Relaxed structures from a DFT study of Mg in place of Ga at the 180° domain wall on (10-10) in wurtzite GaN

They can include metastable forms and reference structures, such as a clean host or a free molecule. Learned potentials proposed many of the starting structures, and made any amorphous part.

The defect with the wall at one place (Ga215MgN216, charge -1), relaxed in r2SCAN+rVV10:
432
Lattice="15.5233 0 0 0 12.7077 0 0.0003 1.5883 24.8542" pbc="T T T"
N 2.858 2.295 0.974
Ga 4.837 2.295 0.984
N 8.031 2.295 0.973
Ga 10.011 2.295 0.982
N 13.206 2.295 0.972
Ga 15.186 2.295 0.982
N 2.858 5.472 0.973
Ga 4.837 5.472 0.984
N 8.031 5.472 0.972
Ga 10.011 5.472 0.982
N 13.205 5.472 0.97
Ga 15.185 5.473 0.98
N 2.858 8.649 0.973
Ga 4.837 8.649 0.984
N 8.031 8.649 0.972
Ga 10.011 8.649 0.982
N 13.206 8.649 0.971
Ga 15.186 8.649 0.982
N 2.858 11.826 0.974
Ga 4.837 11.826 0.984
N 8.032 11.826 0.972
Ga 10.011 11.826 0.982
N 13.206 11.826 0.972
Ga 15.186 11.826 0.982
N 0.289 0.707 1.866
Ga 2.23 0.707 1.855
N 5.464 0.707 1.869
Ga 7.405 0.707 1.854
N 10.638 0.707 1.867
Ga 12.579 0.707 1.853
N 0.29 3.885 1.864
Ga 2.23 3.884 1.854
N 5.464 3.884 1.869
Ga 7.405 3.884 1.854
N 10.638 3.884 1.867
Ga 12.579 3.884 1.852
N 0.29 7.06 1.864
Ga 2.231 7.061 1.854
N 5.464 7.061 1.869
Ga 7.405 7.061 1.854
N 10.638 7.061 1.867
Ga 12.579 7.061 1.852
N 0.289 10.238 1.866
Ga 2.23 10.238 1.855
N 5.464 10.238 1.869
Ga 7.405 10.238 1.854
N 10.638 10.238 1.867
Ga 12.579 10.238 1.853
N 2.866 0.707 3.696
Ga 4.811 0.707 3.708
N 8.041 0.707 3.696
Ga 9.987 0.707 3.707
N 13.215 0.707 3.694
Ga 15.161 0.707 3.706
N 2.866 3.884 3.695
Ga 4.812 3.884 3.708
N 8.04 3.884 3.696
Ga 9.986 3.884 3.706
N 13.214 3.885 3.693
Ga 15.16 3.885 3.703
N 2.866 7.06 3.695
Ga 4.812 7.061 3.708
N 8.04 7.06 3.695
Ga 9.986 7.061 3.706
N 13.214 7.06 3.693
Ga 15.16 7.059 3.703
N 2.866 10.238 3.696
Ga 4.811 10.238 3.708
N 8.041 10.238 3.696
Ga 9.987 10.238 3.707
N 13.215 10.237 3.694
Ga 15.161 10.237 3.706
N 0.28 2.299 4.605
Ga 2.229 2.296 4.613
N 5.455 2.296 4.614
Ga 7.405 2.295 4.613
N 10.628 2.296 4.612
Ga 12.579 2.296 4.611
N 0.279 5.472 4.611
Ga 2.23 5.472 4.614
N 5.454 5.472 4.615
Ga 7.404 5.472 4.613
N 10.628 5.472 4.613
Ga 12.579 5.472 4.612
N 0.28 8.645 4.605
Ga 2.229 8.649 4.613
N 5.455 8.649 4.614
Ga 7.405 8.649 4.613
N 10.628 8.649 4.612
Ga 12.579 8.649 4.611
N 0.28 11.826 4.609
Ga 2.229 11.826 4.616
N 5.454 11.826 4.615
Ga 7.404 11.826 4.614
N 10.629 11.826 4.612
Ga 12.581 11.826 4.614
N 2.868 2.297 6.445
N 8.041 2.296 6.447
N 13.213 2.297 6.443
Ga 15.163 2.299 6.445
N 2.866 5.472 6.447
N 8.041 5.472 6.447
N 13.214 5.472 6.445
N 2.868 8.648 6.445
N 8.041 8.648 6.447
N 13.213 8.647 6.443
Ga 15.163 8.645 6.445
N 2.866 11.826 6.448
N 8.042 11.826 6.447
N 13.216 11.826 6.445
Ga 4.815 2.295 6.454
Ga 9.991 2.295 6.451
Ga 4.814 5.472 6.454
Ga 9.99 5.472 6.452
Ga 15.164 5.472 6.452
Ga 4.815 8.65 6.453
Ga 9.991 8.649 6.452
Ga 4.814 11.826 6.454
Ga 9.992 11.826 6.452
Ga 15.168 11.826 6.453
N 0.279 0.719 7.344
N 0.279 10.226 7.344
Ga 2.225 0.708 7.368
N 5.456 0.707 7.364
Ga 7.403 0.707 7.365
N 10.628 0.708 7.362
Ga 12.58 0.707 7.367
N 0.278 3.885 7.361
Ga 2.227 3.883 7.366
N 5.454 3.884 7.366
Ga 7.403 3.884 7.366
N 10.628 3.884 7.364
Ga 12.578 3.883 7.365
N 0.278 7.059 7.361
Ga 2.227 7.061 7.366
N 5.454 7.06 7.366
Ga 7.403 7.061 7.366
N 10.628 7.06 7.364
Ga 12.578 7.061 7.365
Ga 2.225 10.236 7.368
N 5.456 10.238 7.364
Ga 7.403 10.238 7.365
N 10.628 10.236 7.362
Ga 12.58 10.237 7.367
N 2.877 0.713 9.194
Ga 4.818 0.707 9.206
N 8.04 0.709 9.197
Ga 9.992 0.706 9.203
N 13.214 0.709 9.193
Ga 15.174 0.695 9.198
N 2.866 3.885 9.198
Ga 4.815 3.883 9.206
N 8.043 3.885 9.198
Ga 9.994 3.882 9.205
N 13.214 3.884 9.197
Ga 15.167 3.879 9.205
N 2.866 7.06 9.198
Ga 4.815 7.062 9.206
N 8.043 7.06 9.198
Ga 9.994 7.062 9.205
N 13.214 7.06 9.197
Ga 15.167 7.065 9.205
N 2.877 10.231 9.194
Ga 4.818 10.237 9.206
N 8.04 10.236 9.197
Ga 9.992 10.239 9.203
N 13.214 10.236 9.193
Ga 15.174 10.249 9.198
N 0.305 11.826 10.03
N 0.277 2.297 10.116
Ga 2.222 2.292 10.113
N 5.457 2.297 10.117
Ga 7.4 2.296 10.109
N 10.627 2.295 10.117
Ga 12.578 2.291 10.111
N 0.276 5.472 10.113
Ga 2.222 5.472 10.111
N 5.454 5.472 10.118
Ga 7.399 5.472 10.11
N 10.627 5.472 10.117
Ga 12.575 5.472 10.109
N 0.277 8.647 10.116
N 5.457 8.647 10.117
Ga 7.399 8.649 10.109
N 10.627 8.649 10.118
Ga 2.222 8.652 10.113
Ga 12.578 8.654 10.111
Ga 2.21 11.826 10.099
N 5.456 11.826 10.119
Ga 7.401 11.826 10.112
N 10.616 11.826 10.108
Ga 12.575 11.826 10.122
N 2.885 2.3 11.944
N 8.048 2.298 11.944
N 13.219 2.299 11.946
N 2.876 5.472 11.946
N 8.051 5.472 11.945
N 13.219 5.472 11.945
N 2.885 8.645 11.944
N 8.048 8.647 11.944
N 13.219 8.645 11.946
N 2.868 11.826 11.945
N 8.056 11.826 11.945
N 13.148 11.826 11.942
Ga 4.817 2.294 11.963
Ga 9.99 2.296 11.964
Ga 15.169 2.293 11.976
Ga 4.814 5.472 11.963
Ga 9.992 5.472 11.963
Ga 15.162 5.472 11.96
Ga 9.99 8.649 11.964
Ga 4.817 8.65 11.963
Ga 15.169 8.651 11.976
Ga 4.802 11.826 11.964
Ga 10.006 11.826 11.963
Mg 15.175 11.826 11.964
N 0.266 3.9 12.843
Ga 2.241 3.881 12.829
N 5.446 3.885 12.843
Ga 7.423 3.884 12.832
N 10.615 3.886 12.845
Ga 12.597 3.881 12.831
N 0.266 7.044 12.843
Ga 2.241 7.063 12.829
N 5.446 7.059 12.843
Ga 7.423 7.06 12.832
N 10.614 7.059 12.845
Ga 12.597 7.063 12.831
Ga 2.225 10.231 12.835
N 5.449 10.239 12.841
Ga 7.427 10.24 12.831
Ga 12.598 10.25 12.825
Ga 2.225 13.421 12.835
N 5.449 13.413 12.841
Ga 7.427 13.412 12.831
Ga 12.598 13.402 12.825
N 0.29 10.164 12.888
N 10.6 10.229 12.852
N 10.6 13.423 12.852
N 0.29 13.488 12.888
Ga 0.335 3.882 14.782
N 2.318 3.882 14.776
Ga 5.512 3.884 14.784
N 7.493 3.884 14.776
Ga 10.688 3.883 14.785
N 12.666 3.884 14.777
Ga 0.335 7.063 14.781
N 2.318 7.063 14.776
Ga 5.512 7.06 14.784
N 7.493 7.06 14.776
Ga 10.688 7.061 14.785
N 12.666 7.06 14.777
Ga 0.344 10.224 14.785
N 2.337 10.242 14.792
Ga 5.51 10.237 14.782
N 7.492 10.237 14.776
Ga 10.688 10.237 14.784
N 12.663 10.236 14.779
Ga 0.345 13.428 14.785
N 2.337 13.41 14.792
Ga 5.51 13.415 14.782
N 7.492 13.415 14.776
Ga 10.688 13.415 14.784
N 12.663 13.416 14.779
Ga 13.303 11.826 15.647
Ga 2.946 2.293 15.656
N 4.89 2.298 15.675
Ga 8.12 2.295 15.654
N 10.059 2.297 15.677
Ga 13.297 2.293 15.654
N 15.234 2.305 15.692
Ga 2.941 5.472 15.651
N 4.885 5.472 15.673
Ga 8.12 5.472 15.654
N 10.061 5.472 15.675
Ga 13.296 5.472 15.653
N 15.236 5.472 15.676
N 4.89 8.647 15.675
Ga 8.12 8.65 15.654
N 10.059 8.647 15.677
N 15.234 8.639 15.692
Ga 2.946 8.651 15.656
Ga 13.297 8.651 15.654
Ga 2.952 11.826 15.662
N 4.897 11.826 15.677
Ga 8.119 11.826 15.653
N 10.059 11.826 15.675
N 15.242 11.826 15.678
Ga 0.364 2.298 17.514
N 2.312 2.297 17.507
Ga 5.538 2.295 17.508
N 7.485 2.295 17.502
Ga 10.713 2.296 17.508
N 12.658 2.296 17.504
Ga 0.363 5.472 17.508
N 2.31 5.472 17.502
Ga 5.537 5.472 17.507
N 7.483 5.472 17.501
Ga 10.713 5.472 17.508
N 12.659 5.472 17.502
Ga 0.364 8.646 17.514
N 2.312 8.647 17.507
Ga 5.538 8.649 17.508
N 7.485 8.649 17.502
Ga 10.713 8.649 17.508
N 12.658 8.648 17.504
Ga 0.365 11.826 17.505
N 2.313 11.826 17.512
Ga 5.54 11.826 17.509
N 7.486 11.826 17.503
Ga 10.716 11.826 17.506
N 12.66 11.826 17.5
Ga 2.946 3.885 18.414
N 4.897 3.884 18.421
Ga 8.121 3.884 18.412
N 10.07 3.884 18.421
Ga 13.296 3.884 18.413
N 15.245 3.887 18.427
Ga 2.946 7.06 18.414
N 4.897 7.06 18.421
Ga 8.121 7.061 18.412
N 10.07 7.06 18.421
Ga 13.296 7.061 18.413
N 15.245 7.057 18.427
Ga 2.946 10.237 18.415
N 4.898 10.237 18.422
Ga 8.122 10.238 18.413
N 10.071 10.238 18.42
Ga 13.297 10.238 18.41
N 15.247 10.238 18.424
Ga 2.946 13.415 18.415
N 4.898 13.415 18.422
Ga 8.122 13.414 18.413
N 10.072 13.414 18.421
Ga 13.297 13.414 18.411
N 15.247 13.415 18.424
Ga 0.359 3.885 20.259
N 2.31 3.885 20.256
Ga 5.534 3.884 20.256
N 7.484 3.884 20.253
Ga 10.708 3.884 20.255
N 12.658 3.884 20.254
Ga 0.359 7.059 20.259
N 2.31 7.06 20.256
Ga 5.534 7.06 20.256
N 7.484 7.061 20.253
Ga 10.708 7.061 20.255
N 12.658 7.06 20.254
Ga 0.36 10.238 20.256
N 2.31 10.237 20.257
Ga 5.534 10.237 20.256
N 7.484 10.237 20.253
Ga 10.709 10.238 20.254
N 12.659 10.238 20.253
Ga 0.36 13.414 20.256
N 2.31 13.415 20.257
Ga 5.534 13.415 20.256
N 7.484 13.415 20.253
Ga 10.709 13.414 20.254
N 12.659 13.414 20.253
Ga 2.951 2.296 21.162
N 4.898 2.296 21.172
Ga 8.126 2.295 21.16
N 10.072 2.295 21.171
Ga 13.3 2.295 21.16
N 15.246 2.295 21.173
Ga 2.952 5.472 21.163
N 4.898 5.472 21.172
Ga 8.126 5.472 21.16
N 10.071 5.472 21.172
Ga 13.3 5.472 21.161
N 15.246 5.472 21.175
Ga 2.951 8.649 21.162
N 4.898 8.649 21.172
Ga 8.126 8.649 21.16
N 10.072 8.649 21.171
Ga 13.3 8.649 21.159
N 15.246 8.649 21.173
Ga 2.951 11.826 21.161
N 4.898 11.826 21.172
Ga 8.126 11.826 21.16
N 10.072 11.826 21.171
Ga 13.301 11.826 21.159
N 15.246 11.826 21.173
Ga 0.359 2.295 23.015
N 2.3 2.296 23.001
Ga 5.533 2.295 23.015
N 7.474 2.295 22.999
Ga 10.707 2.295 23.014
N 12.648 2.295 22.998
Ga 0.359 5.472 23.016
N 2.3 5.472 23.001
Ga 5.533 5.472 23.015
N 7.474 5.472 22.999
Ga 10.707 5.472 23.014
N 12.648 5.472 22.999
Ga 0.359 8.649 23.014
N 2.3 8.649 23
Ga 5.533 8.649 23.014
N 7.474 8.649 22.998
Ga 10.707 8.649 23.013
N 12.648 8.649 22.998
Ga 0.359 11.826 23.014
N 2.3 11.826 23
Ga 5.533 11.826 23.014
N 7.474 11.826 22.999
Ga 10.708 11.826 23.013
N 12.648 11.826 22.998
Ga 2.926 3.884 23.886
N 4.906 3.884 23.896
Ga 8.101 3.883 23.885
N 10.08 3.883 23.894
Ga 13.275 3.883 23.884
N 15.255 3.883 23.895
Ga 2.927 7.061 23.886
N 4.907 7.061 23.895
Ga 8.101 7.061 23.884
N 10.08 7.061 23.894
Ga 13.275 7.061 23.883
N 15.254 7.061 23.893
Ga 2.926 10.238 23.886
N 4.907 10.238 23.895
Ga 8.101 10.238 23.884
N 10.08 10.238 23.894
Ga 13.275 10.238 23.884
N 15.255 10.238 23.894
Ga 2.926 13.415 23.886
N 4.906 13.415 23.895
Ga 8.101 13.414 23.884
N 10.08 13.414 23.894
Ga 13.275 13.414 23.884
N 15.255 13.414 23.894

The defect with the wall at one place (Ga215MgN216, charge -1), relaxed in r2SCAN+rVV10:
432
Lattice="15.5233 0 0 0 12.7077 0 0.0003 1.5883 24.8542" pbc="T T T"
N 2.857 2.295 0.973
Ga 4.836 2.295 0.984
N 8.031 2.295 0.973
Ga 10.011 2.295 0.982
N 13.205 2.295 0.972
Ga 15.185 2.295 0.983
N 2.858 5.472 0.973
Ga 4.837 5.472 0.983
N 8.031 5.472 0.972
Ga 10.01 5.472 0.982
N 13.205 5.472 0.971
Ga 15.185 5.473 0.981
N 2.857 8.649 0.973
Ga 4.836 8.649 0.984
N 8.031 8.649 0.972
Ga 10.011 8.649 0.982
N 13.205 8.649 0.972
Ga 15.185 8.649 0.982
N 2.857 11.826 0.973
Ga 4.836 11.826 0.984
N 8.031 11.826 0.972
Ga 10.011 11.826 0.982
N 13.205 11.826 0.972
Ga 15.185 11.826 0.983
N 0.29 0.707 1.866
Ga 2.231 0.707 1.855
N 5.464 0.707 1.869
Ga 7.405 0.707 1.854
N 10.638 0.707 1.867
Ga 12.579 0.707 1.854
N 0.29 3.885 1.864
Ga 2.231 3.884 1.854
N 5.464 3.884 1.868
Ga 7.405 3.884 1.854
N 10.638 3.884 1.867
Ga 12.579 3.884 1.852
N 0.29 7.06 1.864
Ga 2.231 7.061 1.854
N 5.464 7.061 1.868
Ga 7.405 7.061 1.854
N 10.638 7.061 1.867
Ga 12.579 7.061 1.852
N 0.29 10.237 1.866
Ga 2.231 10.238 1.855
N 5.464 10.238 1.869
Ga 7.405 10.238 1.854
N 10.638 10.238 1.867
Ga 12.579 10.238 1.853
N 2.867 0.707 3.696
Ga 4.812 0.707 3.708
N 8.041 0.707 3.696
Ga 9.988 0.707 3.706
N 13.215 0.707 3.694
Ga 15.162 0.707 3.706
N 2.867 3.884 3.695
Ga 4.812 3.884 3.707
N 8.041 3.884 3.696
Ga 9.987 3.884 3.706
N 13.215 3.885 3.693
Ga 15.161 3.885 3.703
N 2.867 7.06 3.695
Ga 4.812 7.061 3.707
N 8.041 7.06 3.696
Ga 9.987 7.06 3.706
N 13.215 7.06 3.693
Ga 15.161 7.059 3.703
N 2.867 10.238 3.696
Ga 4.812 10.238 3.708
N 8.041 10.238 3.696
Ga 9.988 10.238 3.706
N 13.215 10.237 3.694
Ga 15.162 10.237 3.706
N 0.281 2.299 4.605
Ga 2.231 2.296 4.614
N 5.456 2.296 4.614
Ga 7.406 2.295 4.614
N 10.629 2.296 4.612
Ga 12.58 2.296 4.612
N 0.28 5.472 4.611
Ga 2.231 5.472 4.614
N 5.456 5.472 4.615
Ga 7.405 5.472 4.614
N 10.629 5.472 4.613
Ga 12.58 5.472 4.613
N 0.281 8.645 4.605
Ga 2.231 8.649 4.614
N 5.456 8.649 4.614
Ga 7.406 8.649 4.614
N 10.629 8.648 4.612
Ga 12.58 8.649 4.612
N 0.281 11.826 4.609
Ga 2.23 11.826 4.616
N 5.455 11.826 4.614
Ga 7.406 11.826 4.614
N 10.63 11.826 4.612
Ga 12.582 11.826 4.614
N 2.869 2.297 6.445
N 8.043 2.296 6.447
N 13.215 2.297 6.443
Ga 15.165 2.299 6.445
N 2.868 5.472 6.447
N 8.043 5.472 6.447
N 13.216 5.472 6.445
N 2.869 8.648 6.445
N 8.043 8.648 6.447
N 13.215 8.647 6.443
Ga 15.165 8.645 6.444
N 2.868 11.826 6.448
N 8.044 11.826 6.447
N 13.218 11.826 6.445
Ga 4.816 2.295 6.453
Ga 9.993 2.295 6.451
Ga 4.816 5.472 6.453
Ga 9.992 5.472 6.452
Ga 15.165 5.472 6.452
Ga 4.816 8.65 6.453
Ga 9.993 8.649 6.451
Ga 4.815 11.826 6.454
Ga 9.994 11.826 6.452
Ga 15.17 11.826 6.453
N 0.281 0.719 7.343
N 0.281 10.226 7.343
Ga 2.227 0.708 7.37
N 5.458 0.707 7.364
Ga 7.406 0.707 7.367
N 10.63 0.708 7.361
Ga 12.583 0.707 7.369
N 0.28 3.885 7.362
Ga 2.229 3.883 7.367
N 5.456 3.884 7.366
Ga 7.405 3.884 7.367
N 10.63 3.884 7.364
Ga 12.581 3.883 7.367
N 0.28 7.059 7.362
Ga 2.229 7.061 7.367
N 5.456 7.06 7.366
Ga 7.405 7.061 7.367
N 10.63 7.06 7.364
Ga 12.581 7.061 7.367
Ga 2.227 10.236 7.37
N 5.458 10.238 7.364
Ga 7.406 10.238 7.367
N 10.63 10.236 7.361
Ga 12.583 10.238 7.369
N 2.88 0.713 9.195
Ga 4.82 0.707 9.203
N 8.042 0.709 9.198
Ga 9.993 0.706 9.201
N 13.217 0.708 9.194
Ga 15.175 0.695 9.196
N 2.869 3.885 9.198
Ga 4.816 3.883 9.204
N 8.045 3.885 9.198
Ga 9.995 3.882 9.203
N 13.217 3.884 9.197
Ga 15.168 3.879 9.204
N 2.869 7.059 9.198
Ga 4.816 7.061 9.204
N 8.045 7.06 9.198
Ga 9.995 7.062 9.203
N 13.217 7.06 9.197
Ga 15.168 7.065 9.204
N 2.88 10.231 9.195
Ga 4.82 10.237 9.204
N 8.042 10.236 9.198
Ga 9.993 10.238 9.201
N 13.217 10.236 9.194
Ga 15.175 10.25 9.196
N 0.309 11.826 10.027
N 0.281 2.297 10.115
Ga 2.229 2.292 10.119
N 5.461 2.297 10.117
Ga 7.406 2.296 10.116
N 10.63 2.296 10.117
Ga 12.586 2.29 10.119
N 0.28 5.472 10.113
Ga 2.228 5.472 10.117
N 5.457 5.472 10.118
Ga 7.405 5.472 10.117
N 10.63 5.472 10.117
Ga 12.581 5.472 10.116
N 0.281 8.648 10.115
N 5.461 8.647 10.117
Ga 7.406 8.648 10.116
N 10.63 8.649 10.117
Ga 2.229 8.652 10.119
Ga 12.586 8.654 10.119
Ga 2.216 11.826 10.106
N 5.46 11.826 10.118
Ga 7.408 11.826 10.119
N 10.618 11.826 10.106
Ga 12.581 11.826 10.13
N 2.88 2.301 11.948
N 2.88 8.643 11.948
Ga 4.821 2.295 11.954
N 8.042 2.297 11.951
Ga 9.994 2.295 11.956
N 13.216 2.298 11.952
Ga 15.176 2.29 11.968
N 2.87 5.472 11.951
Ga 4.817 5.472 11.956
N 8.044 5.472 11.951
Ga 9.996 5.472 11.955
N 13.214 5.472 11.95
Ga 15.166 5.472 11.953
Ga 4.821 8.65 11.954
N 8.042 8.647 11.951
Ga 9.994 8.649 11.956
N 13.216 8.646 11.952
Ga 15.176 8.654 11.968
N 2.863 11.826 11.952
Ga 4.807 11.826 11.955
N 8.05 11.826 11.951
Ga 10.01 11.826 11.954
N 13.141 11.826 11.95
Mg 15.183 11.826 11.953
N 0.279 3.899 12.87
Ga 2.221 3.881 12.858
N 5.457 3.885 12.872
Ga 7.401 3.884 12.861
N 10.628 3.885 12.871
Ga 12.577 3.88 12.858
N 0.279 7.045 12.87
Ga 2.221 7.063 12.858
N 5.457 7.059 12.872
Ga 7.401 7.061 12.861
N 10.628 7.059 12.871
Ga 12.577 7.064 12.858
N 0.308 10.163 12.916
Ga 2.211 10.229 12.866
N 5.458 10.238 12.87
Ga 7.404 10.24 12.86
N 10.616 10.229 12.876
Ga 12.576 10.25 12.853
Ga 2.211 13.423 12.866
N 5.458 13.414 12.87
Ga 7.404 13.412 12.86
N 10.616 13.424 12.875
Ga 12.576 13.402 12.853
N 0.308 13.489 12.916
N 2.874 3.883 14.7
Ga 4.814 3.883 14.713
N 8.053 3.885 14.699
Ga 9.995 3.884 14.713
N 13.225 3.884 14.699
Ga 15.169 3.882 14.712
N 2.874 7.062 14.7
Ga 4.814 7.062 14.713
N 8.053 7.06 14.699
Ga 9.995 7.061 14.713
N 13.225 7.06 14.699
Ga 15.169 7.062 14.712
N 2.886 10.237 14.709
Ga 4.818 10.238 14.713
N 8.051 10.237 14.701
Ga 9.993 10.236 14.713
N 13.224 10.235 14.702
Ga 15.174 10.228 14.704
N 2.886 13.415 14.709
Ga 4.818 13.414 14.713
N 8.051 13.415 14.701
Ga 9.993 13.416 14.713
N 13.225 13.417 14.702
Ga 15.175 13.424 14.704
N 0.264 2.306 15.619
Ga 2.24 2.292 15.584
N 5.447 2.297 15.595
Ga 7.424 2.296 15.583
N 10.617 2.297 15.598
Ga 12.601 2.293 15.582
N 0.266 5.472 15.6
Ga 2.244 5.472 15.581
N 5.443 5.472 15.595
Ga 7.422 5.472 15.582
N 10.619 5.472 15.596
Ga 12.6 5.472 15.582
N 0.263 8.639 15.619
N 5.447 8.647 15.595
Ga 7.424 8.649 15.583
N 10.617 8.647 15.598
Ga 2.24 8.652 15.584
Ga 12.601 8.652 15.582
N 0.267 11.826 15.6
Ga 2.244 11.826 15.58
N 5.45 11.826 15.595
Ga 7.425 11.826 15.584
N 10.618 11.826 15.596
Ga 12.605 11.826 15.579
Ga 0.337 2.299 17.545
N 2.319 2.296 17.534
Ga 5.51 2.295 17.535
N 7.491 2.296 17.529
Ga 10.688 2.296 17.536
N 12.666 2.297 17.531
Ga 0.336 5.472 17.538
N 2.317 5.472 17.529
Ga 5.51 5.472 17.535
N 7.491 5.472 17.528
Ga 10.687 5.472 17.535
N 12.666 5.472 17.529
Ga 0.337 8.646 17.545
N 2.319 8.649 17.534
Ga 5.51 8.649 17.535
N 7.491 8.649 17.529
Ga 10.688 8.649 17.536
N 12.666 8.648 17.531
Ga 0.336 11.826 17.533
N 2.317 11.826 17.531
Ga 5.511 11.826 17.534
N 7.492 11.826 17.53
Ga 10.688 11.826 17.533
N 12.666 11.826 17.529
Ga 2.944 3.884 18.406
N 4.886 3.884 18.425
Ga 8.119 3.884 18.404
N 10.059 3.884 18.425
Ga 13.294 3.884 18.406
N 15.233 3.887 18.434
Ga 2.944 7.061 18.405
N 4.886 7.06 18.425
Ga 8.119 7.061 18.404
N 10.059 7.06 18.425
Ga 13.294 7.06 18.406
N 15.233 7.057 18.434
Ga 2.944 10.239 18.404
N 4.886 10.238 18.425
Ga 8.12 10.237 18.404
N 10.06 10.238 18.424
Ga 13.295 10.238 18.404
N 15.234 10.238 18.43
Ga 2.944 13.414 18.405
N 4.886 13.414 18.425
Ga 8.12 13.415 18.404
N 10.06 13.415 18.425
Ga 13.295 13.414 18.404
N 15.234 13.414 18.43
Ga 0.361 3.885 20.266
N 2.308 3.884 20.255
Ga 5.535 3.884 20.261
N 7.482 3.884 20.252
Ga 10.71 3.884 20.261
N 12.656 3.884 20.254
Ga 0.361 7.059 20.266
N 2.308 7.06 20.255
Ga 5.535 7.061 20.261
N 7.482 7.06 20.252
Ga 10.71 7.06 20.261
N 12.656 7.06 20.254
Ga 0.361 10.238 20.263
N 2.308 10.238 20.255
Ga 5.535 10.238 20.261
N 7.482 10.238 20.252
Ga 10.71 10.238 20.26
N 12.657 10.238 20.253
Ga 0.361 13.414 20.263
N 2.308 13.414 20.255
Ga 5.535 13.414 20.261
N 7.482 13.415 20.253
Ga 10.71 13.414 20.26
N 12.656 13.415 20.253
Ga 2.948 2.295 21.159
N 4.896 2.295 21.171
Ga 8.122 2.295 21.158
N 10.069 2.295 21.171
Ga 13.297 2.295 21.158
N 15.244 2.295 21.174
Ga 2.949 5.472 21.16
N 4.896 5.472 21.172
Ga 8.122 5.472 21.158
N 10.069 5.472 21.172
Ga 13.297 5.472 21.159
N 15.244 5.472 21.177
Ga 2.948 8.649 21.159
N 4.896 8.649 21.171
Ga 8.122 8.649 21.158
N 10.069 8.649 21.171
Ga 13.297 8.649 21.158
N 15.244 8.649 21.173
Ga 2.948 11.826 21.159
N 4.896 11.826 21.171
Ga 8.123 11.826 21.158
N 10.069 11.826 21.171
Ga 13.297 11.826 21.158
N 15.244 11.826 21.174
Ga 0.358 2.295 23.016
N 2.299 2.295 23
Ga 5.532 2.295 23.015
N 7.473 2.295 22.999
Ga 10.707 2.295 23.014
N 12.647 2.295 22.999
Ga 0.358 5.472 23.017
N 2.299 5.472 23.001
Ga 5.532 5.472 23.015
N 7.473 5.472 22.999
Ga 10.706 5.472 23.015
N 12.646 5.472 23
Ga 0.358 8.649 23.015
N 2.299 8.649 23
Ga 5.532 8.649 23.015
N 7.473 8.649 22.998
Ga 10.706 8.649 23.014
N 12.647 8.649 22.998
Ga 0.358 11.826 23.016
N 2.299 11.826 23
Ga 5.532 11.826 23.015
N 7.473 11.826 22.998
Ga 10.707 11.826 23.014
N 12.647 11.826 22.999
Ga 2.925 3.883 23.886
N 4.905 3.883 23.895
Ga 8.099 3.883 23.884
N 10.079 3.883 23.894
Ga 13.274 3.883 23.884
N 15.254 3.883 23.895
Ga 2.925 7.061 23.885
N 4.905 7.061 23.894
Ga 8.099 7.061 23.884
N 10.079 7.061 23.894
Ga 13.274 7.061 23.883
N 15.253 7.061 23.893
Ga 2.925 10.238 23.885
N 4.905 10.238 23.895
Ga 8.099 10.238 23.884
N 10.079 10.238 23.894
Ga 13.274 10.238 23.884
N 15.254 10.238 23.894
Ga 2.925 13.414 23.885
N 4.905 13.414 23.895
Ga 8.099 13.414 23.884
N 10.079 13.414 23.894
Ga 13.274 13.414 23.884
N 15.254 13.414 23.895
